Relaxed structures from a DFT study of the Si vacancy at the C core of the basal 30° Shockley partial in SiC (P63mc)

They can include metastable forms and reference structures, such as a clean host or a free molecule. Learned potentials proposed many of the starting structures, and made any amorphous part.

The defect in the dipole's cell (C448Si447), relaxed in r2SCAN:
895
Lattice="19.1785 -20.1684 -0.681 18.2296 20.1684 0.7312 0 0 12.3107" pbc="T T T"
Si 20.814 -2.2 0.131
C 15.372 -0.327 0.077
Si 11.717 0.308 0.092
C 17.274 -17.959 0.189
Si 20.85 -17.344 0.192
C 20.899 -15.455 0.248
C 20.894 -5.356 0.241
Si 19.101 -4.729 0.227
C 19.048 -2.834 0.156
C 24.431 -2.803 0.183
Si 15.47 -2.214 0.186
Si 26.207 -2.139 0.195
C 15.555 -15.434 0.283
Si 19.122 -14.815 0.257
C 24.511 -12.952 0.316
C 19.146 -12.919 0.289
Si 15.585 -12.284 0.321
Si 20.932 -12.299 0.29
C 15.589 -10.398 0.321
C 20.934 -10.406 0.301
Si 17.367 -9.77 0.3
Si 22.715 -9.771 0.324
C 17.355 -7.876 0.282
C 22.705 -7.868 0.317
Si 15.574 -7.251 0.296
Si 20.917 -7.247 0.283
C 15.549 -5.366 0.268
Si 13.766 -4.735 0.306
Si 24.471 -4.7 0.277
C 13.713 -2.845 0.264
C 13.806 -12.899 0.361
C 10.256 -10.38 0.422
C 26.289 -10.416 0.387
Si 12.032 -9.758 0.371
C 12.023 -7.871 0.352
Si 10.245 -7.252 0.408
Si 26.284 -7.218 0.393
C 10.229 -5.367 0.416
C 26.279 -5.304 0.358
Si 28.071 -9.777 0.454
C 28.066 -7.863 0.478
Si 8.458 -4.739 0.477
Si 29.893 -4.702 0.542
C 8.424 -2.83 0.504
Si 10.155 -2.191 0.464
C 31.671 -5.353 0.595
C 29.938 -2.803 0.602
Si 4.996 -2.235 0.645
C 9.993 -0.305 0.582
C 3.218 -2.849 0.659
Si 31.752 -2.193 0.687
C 5.131 -0.349 0.724
C 31.88 -0.297 0.833
Si 3.357 0.299 0.758
Si 35.423 0.319 0.834
Si 30.142 0.344 0.908
C 3.449 2.183 0.872
C 30.204 2.244 1.023
Si 7.1 2.718 0.968
Si 33.743 2.845 0.959
C 7.117 4.635 1.006
Si 5.324 5.305 0.969
Si 7.116 7.846 1.044
C 8.901 1.985 1.108
Si 28.481 2.974 1.14
Si 10.701 5.28 1.137
Si 32.02 5.378 1.067
C 10.691 7.199 1.13
C 8.962 0.413 1.183
C 28.492 4.83 1.16
Si 26.712 5.425 1.238
C 26.71 7.303 1.228
Si 12.473 7.847 1.211
Si 28.488 7.913 1.169
C 12.463 9.749 1.218
Si 24.927 10.408 1.222
C 24.929 12.293 1.215
Si 12.47 12.919 1.247
C 25 2.253 1.313
C 12.502 4.681 1.268
C 23.185 4.755 1.32
Si 16.08 5.349 1.33
Si 21.407 5.373 1.341
C 16.054 7.245 1.286
C 21.386 7.266 1.307
Si 17.83 7.875 1.304
Si 23.156 7.9 1.281
C 17.818 9.765 1.291
C 23.151 9.781 1.261
Si 14.248 10.387 1.262
Si 19.597 10.398 1.289
C 14.251 12.288 1.28
C 19.602 12.292 1.295
Si 17.826 12.913 1.305
Si 23.159 12.915 1.264
C 17.85 14.803 1.335
C 23.175 14.803 1.294
Si 16.078 15.436 1.335
Si 21.407 15.428 1.33
Si 25.073 0.352 1.435
C 14.339 2.188 1.426
C 19.707 2.215 1.426
Si 12.528 2.785 1.365
Si 17.918 2.836 1.426
Si 23.225 2.865 1.37
C 17.868 4.726 1.359
C 16.131 17.332 1.396
Si 17.921 17.961 1.412
C 23.342 -0.298 1.524
Si 19.802 0.319 1.53
C 18.006 19.856 1.49
C 18.052 -0.321 1.568
Si 14.438 0.293 1.594
C 19.941 -17.965 1.716
Si 18.173 -17.332 1.735
C 16.383 -2.843 1.724
C 21.728 -2.825 1.692
Si 18.142 -2.21 1.68
Si 23.499 -2.183 1.687
C 12.652 -0.35 1.683
C 18.221 -15.442 1.791
Si 16.45 -14.805 1.821
Si 21.799 -14.821 1.798
C 21.823 -12.923 1.829
Si 18.254 -12.291 1.832
C 18.26 -10.403 1.837
Si 20.039 -9.772 1.836
C 14.69 -7.876 1.844
C 20.028 -7.875 1.822
Si 18.244 -7.252 1.814
C 18.22 -5.364 1.777
C 23.58 -5.339 1.818
Si 16.433 -4.735 1.788
Si 21.78 -4.72 1.773
C 27.205 -2.724 1.815
Si 12.809 -2.229 1.803
C 16.473 -12.912 1.851
Si 12.924 -12.268 1.91
Si 23.612 -12.306 1.851
C 12.925 -10.389 1.901
C 23.612 -10.407 1.868
Si 14.701 -9.766 1.864
Si 25.395 -9.768 1.915
C 25.387 -7.855 1.921
Si 12.909 -7.256 1.88
Si 23.596 -7.235 1.86
C 12.887 -5.374 1.862
Si 11.107 -4.748 1.947
Si 27.189 -4.658 1.903
Si 9.364 -9.761 1.968
C 9.361 -7.882 1.953
Si 7.59 -7.259 2.011
Si 28.964 -7.228 2.034
C 7.597 -5.376 2.03
C 11.055 -2.85 1.972
C 28.973 -5.322 2.05
Si 5.843 -4.732 2.1
Si 7.673 -2.184 2.096
Si 29.05 -2.161 2.142
Si 32.579 -4.724 2.157
C 5.885 -2.829 2.16
C 32.63 -2.827 2.225
Si 2.348 -2.213 2.208
C 7.901 -0.246 2.151
Si 34.429 -2.203 2.262
C 2.44 -0.319 2.276
Si 0.679 0.314 2.306
Si 6.058 0.313 2.263
Si 27.635 0.55 2.346
C 34.521 -0.307 2.36
Si 32.763 0.329 2.398
Si 4.352 2.817 2.434
C 29.274 -0.294 2.452
C 6.127 2.182 2.46
C 32.847 2.22 2.493
C 4.401 4.705 2.491
Si 31.094 2.863 2.563
C 31.127 4.753 2.611
Si 8.011 5.295 2.571
C 8.011 7.209 2.59
C 27.621 2.37 2.703
Si 9.813 2.739 2.681
C 9.802 4.647 2.65
Si 29.372 5.423 2.691
C 29.377 7.301 2.699
Si 9.795 7.84 2.659
C 9.788 9.747 2.683
Si 11.569 10.388 2.748
Si 25.853 2.919 2.823
C 25.829 4.794 2.795
Si 13.399 5.328 2.807
Si 24.056 5.399 2.842
C 13.377 7.23 2.766
C 18.723 7.255 2.85
C 24.045 7.286 2.818
Si 15.156 7.865 2.813
Si 20.496 7.885 2.844
Si 25.819 7.91 2.773
C 15.144 9.758 2.807
C 20.487 9.772 2.826
C 25.816 9.786 2.753
Si 16.925 10.393 2.827
Si 22.263 10.406 2.804
C 11.568 12.296 2.772
C 16.93 12.29 2.839
C 22.267 12.295 2.804
Si 15.151 12.913 2.828
Si 20.494 12.914 2.834
C 11.622 2.136 2.914
C 22.358 2.23 2.928
C 15.195 4.713 2.87
C 20.53 4.736 2.892
Si 18.748 5.361 2.889
C 15.176 14.806 2.859
C 20.515 14.801 2.863
Si 18.747 15.434 2.882
C 18.794 17.328 2.94
C 26.054 -0.248 2.988
Si 22.445 0.334 3.043
C 17.04 2.206 2.975
Si 15.242 2.822 2.951
Si 20.579 2.847 2.95
C 15.402 -0.333 3.124
C 20.699 -0.312 3.088
Si 17.148 0.31 3.084
C 19.047 -2.835 3.233
Si 20.812 -2.2 3.209
C 17.274 -17.958 3.265
Si 20.84 -17.337 3.27
C 20.892 -15.446 3.326
Si 19.117 -14.811 3.335
C 15.559 -5.374 3.342
C 20.893 -5.356 3.319
Si 19.101 -4.729 3.304
C 13.738 -2.865 3.324
C 24.446 -2.79 3.26
Si 15.486 -2.221 3.252
Si 26.234 -2.119 3.279
Si 11.787 0.248 3.289
C 15.556 -15.433 3.359
C 13.807 -12.9 3.437
C 19.143 -12.916 3.366
C 24.502 -12.93 3.395
Si 15.586 -12.286 3.398
Si 20.928 -12.293 3.368
C 15.592 -10.402 3.396
C 20.933 -10.402 3.379
Si 12.035 -9.768 3.448
Si 17.369 -9.772 3.377
Si 22.715 -9.77 3.401
C 12.029 -7.887 3.429
C 17.36 -7.879 3.358
C 22.705 -7.868 3.395
Si 15.58 -7.258 3.373
Si 20.916 -7.248 3.36
C 26.281 -5.304 3.434
Si 13.778 -4.754 3.378
Si 24.477 -4.693 3.355
C 10.255 -10.383 3.499
C 26.289 -10.411 3.465
Si 28.072 -9.774 3.532
Si 10.248 -7.279 3.482
Si 26.284 -7.217 3.469
C 10.239 -5.411 3.489
C 28.066 -7.861 3.555
Si 8.473 -4.769 3.571
Si 29.891 -4.703 3.625
C 8.466 -2.889 3.623
Si 10.231 -2.31 3.604
C 31.67 -5.353 3.673
C 3.219 -2.843 3.73
C 29.934 -2.805 3.692
Si 4.999 -2.214 3.71
Si 31.747 -2.188 3.772
C 5.102 -0.322 3.772
Si 3.34 0.31 3.822
C 31.861 -0.294 3.93
Si 8.611 0.285 3.878
Si 35.425 0.32 3.908
C 3.432 2.198 3.947
Si 30.103 0.353 4.003
Si 7.045 2.804 4.041
Si 33.743 2.846 4.035
Si 5.304 5.338 4.048
C 8.826 2.15 4.13
C 30.207 2.241 4.107
C 7.087 4.692 4.086
Si 32.02 5.377 4.143
Si 7.114 7.852 4.123
C 10.224 -0.504 4.173
Si 28.476 2.93 4.227
C 28.488 4.806 4.242
Si 10.71 5.298 4.217
C 10.694 7.21 4.211
Si 28.487 7.913 4.246
C 12.511 4.688 4.34
Si 26.714 5.419 4.316
C 26.71 7.299 4.305
Si 12.476 7.852 4.289
C 12.465 9.752 4.296
C 23.151 9.781 4.338
Si 14.249 10.388 4.34
Si 24.928 10.408 4.298
C 24.93 12.293 4.289
Si 12.47 12.92 4.325
Si 23.159 12.915 4.336
C 24.999 2.262 4.388
Si 12.551 2.794 4.436
Si 23.225 2.866 4.445
C 17.868 4.725 4.436
C 23.184 4.755 4.397
Si 16.08 5.348 4.408
Si 21.406 5.374 4.418
C 16.054 7.245 4.363
C 21.386 7.266 4.385
Si 17.829 7.875 4.382
Si 23.156 7.9 4.358
C 17.818 9.765 4.368
Si 19.597 10.398 4.366
C 14.252 12.289 4.358
C 19.602 12.291 4.372
Si 17.826 12.913 4.382
C 17.85 14.803 4.412
C 23.173 14.8 4.362
Si 16.078 15.436 4.412
Si 21.408 15.432 4.405
Si 25.112 0.369 4.496
C 14.367 2.192 4.499
C 19.708 2.215 4.505
Si 17.92 2.835 4.504
C 16.13 17.332 4.472
Si 17.919 17.962 4.488
C 18.047 -0.32 4.648
C 23.361 -0.29 4.585
Si 19.799 0.319 4.61
C 18.007 19.857 4.563
C 12.851 -0.366 4.738
Si 14.542 0.296 4.657
C 19.935 -17.962 4.794
Si 18.169 -17.33 4.814
C 16.385 -2.843 4.803
C 21.73 -2.821 4.768
Si 18.143 -2.209 4.759
Si 23.503 -2.176 4.76
C 18.218 -15.441 4.869
Si 16.448 -14.805 4.899
Si 21.792 -14.814 4.876
C 16.471 -12.912 4.93
C 21.819 -12.918 4.907
Si 18.253 -12.291 4.91
Si 23.608 -12.299 4.931
C 18.259 -10.403 4.916
C 23.611 -10.402 4.949
Si 14.707 -9.775 4.942
Si 20.039 -9.771 4.915
C 14.704 -7.892 4.921
C 20.029 -7.875 4.901
Si 18.245 -7.253 4.892
Si 23.596 -7.235 4.937
C 12.926 -5.418 4.939
C 18.221 -5.365 4.855
C 23.58 -5.339 4.893
Si 16.435 -4.737 4.866
Si 21.781 -4.719 4.85
C 27.196 -2.734 4.896
Si 12.874 -2.261 4.874
Si 12.925 -12.27 4.988
C 12.928 -10.393 4.98
Si 9.364 -9.767 5.048
Si 25.395 -9.767 4.994
C 9.361 -7.89 5.034
C 25.388 -7.853 4.999
Si 12.928 -7.284 4.957
Si 11.152 -4.836 5.012
Si 27.186 -4.661 4.982
C 11.166 -3.009 5.016
Si 7.588 -7.269 5.092
Si 28.964 -7.23 5.113
C 7.588 -5.394 5.113
C 28.971 -5.325 5.129
Si 5.826 -4.752 5.174
Si 32.58 -4.726 5.234
C 5.84 -2.865 5.232
Si 7.601 -2.245 5.186
Si 29.021 -2.149 5.221
C 32.635 -2.829 5.3
Si 2.346 -2.211 5.282
Si 34.432 -2.202 5.338
C 7.612 -0.355 5.298
C 2.433 -0.315 5.352
C 34.531 -0.307 5.435
Si 0.673 0.316 5.383
Si 5.927 0.304 5.362
C 29.162 -0.263 5.513
Si 32.776 0.331 5.467
C 6.102 2.186 5.532
Si 4.335 2.829 5.512
C 32.852 2.221 5.57
Si 31.099 2.865 5.638
C 4.391 4.716 5.568
Si 8.009 5.306 5.648
Si 9.812 2.738 5.718
C 9.804 4.65 5.723
C 31.129 4.754 5.689
C 8.011 7.216 5.669
Si 9.796 7.844 5.74
C 27.593 2.374 5.776
Si 29.373 5.425 5.761
C 13.377 7.231 5.844
C 29.378 7.302 5.774
Si 25.818 7.909 5.85
C 9.788 9.75 5.762
C 25.815 9.784 5.83
Si 11.57 10.389 5.826
C 10.253 -0.518 5.911
Si 25.838 2.93 5.897
C 25.824 4.8 5.875
Si 13.401 5.33 5.886
Si 24.053 5.402 5.92
C 18.723 7.255 5.928
C 24.043 7.287 5.895
Si 15.156 7.865 5.891
Si 20.495 7.885 5.922
C 15.144 9.758 5.885
C 20.487 9.771 5.904
Si 16.926 10.393 5.905
Si 22.263 10.405 5.881
C 11.568 12.297 5.85
C 16.93 12.289 5.916
C 22.268 12.294 5.879
Si 15.151 12.913 5.906
Si 20.494 12.914 5.91
C 15.177 14.805 5.936
C 20.514 14.801 5.938
C 25.947 -0.285 6.045
C 11.649 2.155 5.965
C 22.361 2.23 6.006
Si 15.247 2.825 6.031
Si 20.58 2.846 6.029
C 15.196 4.715 5.951
C 20.53 4.736 5.97
Si 18.748 5.36 5.968
Si 18.746 15.434 5.959
C 18.792 17.329 6.015
Si 22.455 0.335 6.113
Si 27.59 0.554 6.139
C 17.044 2.207 6.056
C 15.418 -0.329 6.227
C 20.704 -0.312 6.166
Si 11.886 0.262 6.196
Si 17.157 0.312 6.179
C 17.274 -17.958 6.345
Si 20.835 -17.334 6.349
C 19.047 -2.833 6.314
C 24.43 -2.802 6.339
Si 15.496 -2.218 6.34
Si 20.813 -2.2 6.288
C 15.555 -15.434 6.439
C 20.889 -15.444 6.404
Si 19.115 -14.81 6.414
C 19.142 -12.915 6.445
Si 20.927 -12.293 6.447
C 17.362 -7.88 6.438
Si 20.916 -7.247 6.439
C 15.564 -5.376 6.423
C 20.894 -5.356 6.397
Si 19.101 -4.729 6.383
Si 24.471 -4.7 6.433
C 13.753 -2.867 6.417
Si 26.206 -2.139 6.351
C 13.806 -12.9 6.518
C 24.504 -12.934 6.472
Si 15.586 -12.287 6.478
C 15.593 -10.403 6.478
C 20.932 -10.402 6.459
C 26.289 -10.412 6.544
Si 12.037 -9.77 6.528
Si 17.369 -9.772 6.456
Si 22.715 -9.768 6.481
C 12.032 -7.89 6.508
C 22.705 -7.866 6.474
Si 15.583 -7.26 6.451
Si 26.284 -7.217 6.549
C 26.278 -5.304 6.514
Si 13.784 -4.757 6.46
Si 10.262 -2.325 6.495
C 10.256 -10.384 6.58
Si 28.072 -9.775 6.611
C 28.066 -7.862 6.634
Si 10.251 -7.286 6.565
C 10.245 -5.423 6.565
Si 8.48 -4.781 6.641
Si 29.893 -4.702 6.698
C 8.486 -2.902 6.676
C 31.671 -5.353 6.75
C 3.206 -2.849 6.808
C 29.938 -2.803 6.757
Si 4.979 -2.224 6.785
Si 31.752 -2.193 6.843
Si 8.674 0.231 6.762
C 5.04 -0.33 6.876
Si 3.307 0.311 6.916
C 31.881 -0.297 6.989
Si 35.423 0.32 6.989
C 3.422 2.2 7.027
Si 30.143 0.345 7.063
Si 7.054 2.778 7.102
Si 33.742 2.846 7.115
Si 5.307 5.331 7.123
C 8.852 2.101 7.17
C 30.204 2.244 7.178
C 7.094 4.675 7.159
Si 32.019 5.377 7.223
Si 7.114 7.852 7.202
Si 28.482 2.973 7.295
C 28.493 4.83 7.316
Si 10.705 5.29 7.294
C 10.692 7.205 7.291
Si 28.488 7.91 7.325
C 12.507 4.691 7.418
Si 26.712 5.424 7.393
C 16.054 7.246 7.442
C 26.709 7.302 7.383
Si 12.475 7.85 7.368
Si 23.155 7.899 7.436
C 12.465 9.751 7.374
C 17.818 9.765 7.446
C 23.15 9.78 7.416
Si 14.249 10.388 7.417
Si 19.597 10.398 7.444
Si 24.927 10.405 7.377
C 14.252 12.289 7.436
C 19.602 12.291 7.449
C 24.929 12.288 7.371
Si 12.471 12.92 7.403
Si 23.156 12.908 7.416
C 23.167 14.789 7.442
C 24.999 2.253 7.469
Si 12.544 2.797 7.508
Si 23.224 2.865 7.526
C 17.868 4.726 7.516
C 23.184 4.754 7.476
Si 16.079 5.349 7.487
Si 21.406 5.373 7.497
C 21.386 7.266 7.463
Si 17.829 7.875 7.46
Si 17.826 12.913 7.459
C 17.849 14.803 7.489
Si 16.078 15.436 7.49
Si 21.403 15.427 7.482
Si 25.073 0.352 7.591
C 14.357 2.193 7.575
C 19.708 2.216 7.584
Si 17.92 2.836 7.584
C 16.129 17.332 7.551
Si 17.918 17.962 7.565
C 18.006 19.857 7.645
C 18.051 -0.32 7.736
C 23.342 -0.298 7.681
Si 14.484 0.298 7.733
Si 19.802 0.32 7.693
C 21.727 -2.824 7.849
Si 18.143 -2.208 7.843
Si 23.498 -2.183 7.843
C 12.738 -0.349 7.796
C 19.937 -17.963 7.876
Si 18.171 -17.331 7.894
C 18.22 -15.441 7.949
C 18.22 -5.364 7.935
Si 16.434 -4.734 7.947
Si 21.779 -4.72 7.93
C 16.384 -2.841 7.89
Si 12.837 -2.235 7.942
Si 16.449 -14.805 7.979
Si 21.796 -14.82 7.953
C 16.473 -12.912 8.009
C 21.821 -12.922 7.984
Si 18.254 -12.291 7.99
Si 23.61 -12.304 8.009
C 18.26 -10.403 7.996
C 23.611 -10.406 8.027
Si 14.703 -9.769 8.02
Si 20.039 -9.771 7.995
C 14.696 -7.882 7.999
C 20.028 -7.875 7.98
Si 12.918 -7.265 8.034
Si 18.244 -7.252 7.971
Si 23.596 -7.235 8.017
C 12.905 -5.389 8.016
C 23.579 -5.339 7.974
C 27.205 -2.724 7.97
Si 12.924 -12.269 8.068
C 12.926 -10.391 8.061
Si 9.365 -9.763 8.129
Si 25.395 -9.769 8.073
C 9.363 -7.884 8.118
C 25.387 -7.855 8.077
Si 11.129 -4.774 8.076
Si 27.189 -4.658 8.059
C 11.103 -2.901 8.059
Si 7.589 -7.267 8.171
Si 28.964 -7.229 8.19
C 7.592 -5.39 8.19
C 28.974 -5.322 8.206
Si 5.828 -4.756 8.244
Si 7.627 -2.258 8.234
Si 32.579 -4.724 8.313
C 5.851 -2.87 8.293
Si 29.05 -2.161 8.298
C 7.696 -0.373 8.3
C 32.631 -2.827 8.381
Si 2.338 -2.214 8.359
Si 34.43 -2.203 8.418
C 2.425 -0.319 8.446
Si 5.968 0.285 8.403
C 34.523 -0.307 8.517
Si 0.67 0.315 8.469
Si 27.635 0.551 8.501
C 29.275 -0.294 8.607
Si 32.764 0.329 8.554
C 6.117 2.167 8.601
C 32.848 2.22 8.649
Si 4.345 2.816 8.584
C 4.396 4.706 8.644
Si 31.094 2.863 8.719
Si 8.006 5.291 8.724
C 8.01 7.206 8.747
Si 9.811 2.706 8.785
C 9.794 4.626 8.8
C 31.127 4.753 8.768
Si 29.372 5.423 8.847
Si 9.793 7.837 8.819
C 9.787 9.745 8.84
C 27.622 2.37 8.858
C 13.376 7.23 8.922
C 29.377 7.301 8.856
Si 25.819 7.909 8.929
C 25.816 9.785 8.909
Si 11.569 10.387 8.904
C 11.568 12.295 8.928
C 11.641 2.162 9.044
Si 25.853 2.919 8.978
C 15.192 4.714 9.028
C 20.529 4.736 9.048
C 25.83 4.794 8.951
Si 13.397 5.33 8.964
Si 18.747 5.36 9.046
Si 24.056 5.399 8.998
C 18.723 7.255 9.006
C 24.045 7.285 8.973
Si 15.155 7.865 8.969
Si 20.495 7.884 9
C 15.144 9.758 8.963
C 20.486 9.771 8.982
Si 16.925 10.393 8.983
Si 22.262 10.403 8.96
C 16.93 12.29 8.994
C 22.266 12.291 8.959
Si 15.151 12.913 8.984
Si 20.493 12.912 8.988
C 15.176 14.806 9.015
C 20.511 14.798 9.017
Si 18.744 15.433 9.037
C 26.055 -0.248 9.144
C 17.037 2.207 9.134
C 22.357 2.23 9.085
Si 15.24 2.823 9.109
Si 20.578 2.847 9.108
C 18.788 17.327 9.094
C 20.697 -0.312 9.248
Si 22.444 0.334 9.201
C 15.376 -0.326 9.304
Si 11.828 0.276 9.322
Si 17.133 0.311 9.254
C 17.274 -17.959 9.423
Si 20.848 -17.343 9.428
C 19.045 -2.834 9.394
C 24.447 -2.79 9.415
Si 15.472 -2.214 9.418
Si 20.811 -2.2 9.368
Si 26.235 -2.119 9.434
C 20.898 -15.453 9.483
C 15.556 -15.434 9.516
Si 19.121 -14.814 9.493
C 19.146 -12.919 9.523
C 24.505 -12.944 9.55
Si 20.931 -12.299 9.526
C 20.934 -10.406 9.537
Si 17.367 -9.77 9.534
C 17.356 -7.876 9.516
Si 15.575 -7.252 9.529
Si 20.916 -7.247 9.518
C 15.551 -5.366 9.501
C 20.893 -5.356 9.476
Si 13.767 -4.737 9.539
Si 19.1 -4.729 9.463
Si 24.477 -4.693 9.51
C 13.716 -2.845 9.496
C 10.243 -0.493 9.501
C 13.807 -12.899 9.595
Si 15.586 -12.284 9.556
C 15.59 -10.399 9.556
C 26.289 -10.416 9.621
Si 12.034 -9.761 9.605
Si 22.715 -9.772 9.559
C 12.027 -7.876 9.586
C 22.704 -7.869 9.552
Si 10.251 -7.255 9.642
Si 26.284 -7.217 9.625
C 10.244 -5.372 9.647
C 26.281 -5.304 9.59
Si 10.224 -2.274 9.618
C 10.256 -10.38 9.658
Si 28.071 -9.777 9.688
C 28.066 -7.863 9.711
Si 8.467 -4.761 9.725
Si 8.726 0.264 9.748
C 31.67 -5.354 9.829
Si 29.891 -4.703 9.78
C 8.454 -2.875 9.764
C 29.934 -2.805 9.847
Si 4.978 -2.243 9.845
C 3.205 -2.853 9.88
Si 31.747 -2.188 9.927
C 5.095 -0.355 9.937
Si 3.34 0.299 9.994
C 31.861 -0.294 10.085
Si 35.425 0.319 10.068
C 3.445 2.184 10.106
Si 30.103 0.352 10.158
Si 7.055 2.762 10.176
Si 33.743 2.846 10.192
C 7.093 4.659 10.238
Si 5.312 5.319 10.2
C 8.822 2.075 10.268
C 30.207 2.241 10.262
Si 32.021 5.378 10.3
Si 7.115 7.845 10.28
Si 28.476 2.93 10.382
C 28.488 4.806 10.398
Si 10.697 5.269 10.376
C 10.688 7.191 10.369
Si 12.472 7.843 10.446
Si 28.488 7.915 10.403
C 24.928 12.29 10.449
C 24.999 2.262 10.543
C 12.505 4.69 10.497
Si 26.714 5.419 10.471
C 16.053 7.245 10.52
C 21.386 7.266 10.54
C 26.711 7.3 10.461
Si 17.829 7.875 10.538
Si 23.155 7.9 10.514
C 12.463 9.746 10.452
C 17.818 9.764 10.524
C 23.151 9.781 10.494
Si 14.247 10.386 10.495
Si 19.596 10.398 10.522
Si 24.927 10.407 10.455
C 14.251 12.287 10.513
C 19.602 12.291 10.528
Si 12.47 12.919 10.481
Si 17.826 12.913 10.538
Si 23.156 12.909 10.493
C 23.168 14.791 10.518
Si 12.54 2.801 10.584
Si 23.225 2.867 10.6
C 17.866 4.725 10.593
C 23.184 4.756 10.553
Si 16.077 5.347 10.565
Si 21.407 5.374 10.574
C 17.85 14.802 10.568
Si 16.079 15.436 10.568
Si 21.402 15.424 10.558
C 16.131 17.331 10.629
Si 17.92 17.96 10.645
C 23.363 -0.29 10.74
Si 25.112 0.369 10.651
C 14.351 2.197 10.656
C 19.704 2.215 10.662
Si 17.915 2.835 10.662
C 18.006 19.856 10.727
C 18.036 -0.32 10.811
Si 14.465 0.303 10.835
Si 19.793 0.319 10.769
C 21.732 -2.822 10.924
Si 18.135 -2.208 10.918
Si 23.504 -2.176 10.915
C 12.722 -0.329 10.919
C 19.943 -17.967 10.952
Si 18.174 -17.334 10.97
C 18.222 -15.444 11.025
Si 21.809 -14.837 11.032
Si 18.242 -7.251 11.048
C 18.216 -5.362 11.012
C 23.581 -5.339 11.048
Si 16.428 -4.732 11.024
Si 21.782 -4.719 11.006
C 16.373 -2.838 10.965
Si 12.817 -2.21 11.039
Si 16.45 -14.806 11.055
C 16.473 -12.912 11.086
C 21.829 -12.934 11.062
Si 12.924 -12.266 11.144
Si 18.255 -12.292 11.066
Si 23.615 -12.31 11.087
C 12.925 -10.386 11.137
C 18.259 -10.403 11.072
C 23.613 -10.41 11.105
Si 14.7 -9.763 11.098
Si 20.038 -9.772 11.071
Si 25.395 -9.77 11.149
C 14.689 -7.874 11.077
C 20.026 -7.875 11.057
Si 12.91 -7.25 11.113
Si 23.597 -7.236 11.093
C 12.889 -5.368 11.097
Si 27.187 -4.662 11.137
C 27.196 -2.734 11.051
Si 9.366 -9.756 11.204
C 9.362 -7.872 11.191
C 25.388 -7.856 11.154
Si 7.587 -7.263 11.248
Si 11.114 -4.73 11.183
C 11.067 -2.839 11.201
Si 28.963 -7.231 11.268
C 7.586 -5.385 11.266
C 28.971 -5.326 11.284
Si 5.824 -4.756 11.323
Si 7.558 -2.19 11.294
Si 32.581 -4.726 11.39
C 5.822 -2.869 11.375
Si 2.352 -2.217 11.441
Si 29.021 -2.149 11.376
C 32.635 -2.83 11.456
Si 34.432 -2.203 11.495
C 2.446 -0.323 11.521
Si 6.052 0.166 11.487
Si 0.681 0.311 11.546
C 34.529 -0.308 11.592
Si 32.775 0.33 11.623
C 29.162 -0.263 11.668
C 6.19 2.082 11.685
C 32.851 2.221 11.726
Si 4.378 2.77 11.666
C 4.42 4.673 11.724
Si 31.098 2.865 11.793
C 31.129 4.754 11.844
Si 8.01 5.28 11.802
C 8.011 7.199 11.824
C 27.592 2.374 11.931
Si 9.801 2.66 11.898
C 9.786 4.598 11.886
Si 29.373 5.426 11.916
C 29.378 7.303 11.93
Si 9.793 7.836 11.894
C 9.786 9.744 11.917
C 25.824 4.801 12.03
Si 13.396 5.325 12.044
C 13.376 7.227 12.001
Si 15.155 7.863 12.047
Si 25.819 7.911 12.006
C 15.143 9.757 12.04
C 25.817 9.788 11.986
Si 11.568 10.386 11.981
Si 22.263 10.405 12.038
C 11.568 12.295 12.005
C 22.268 12.295 12.039
C 11.633 2.173 12.118
Si 25.839 2.93 12.053
C 15.191 4.712 12.108
C 20.531 4.736 12.125
Si 18.748 5.36 12.123
Si 24.053 5.403 12.075
C 18.723 7.255 12.083
C 24.044 7.288 12.051
Si 20.496 7.885 12.077
C 20.487 9.772 12.06
Si 16.925 10.392 12.06
C 16.93 12.289 12.072
Si 15.151 12.912 12.062
Si 20.494 12.913 12.067
C 15.177 14.804 12.092
C 20.515 14.8 12.097
Si 18.747 15.433 12.116
C 25.948 -0.286 12.2
C 17.033 2.206 12.213
C 22.361 2.23 12.161
Si 15.234 2.822 12.189
Si 20.579 2.847 12.184
C 18.796 17.328 12.174
C 20.706 -0.312 12.319
Si 17.13 0.311 12.335
Si 22.456 0.335 12.267
Si 27.59 0.555 12.294
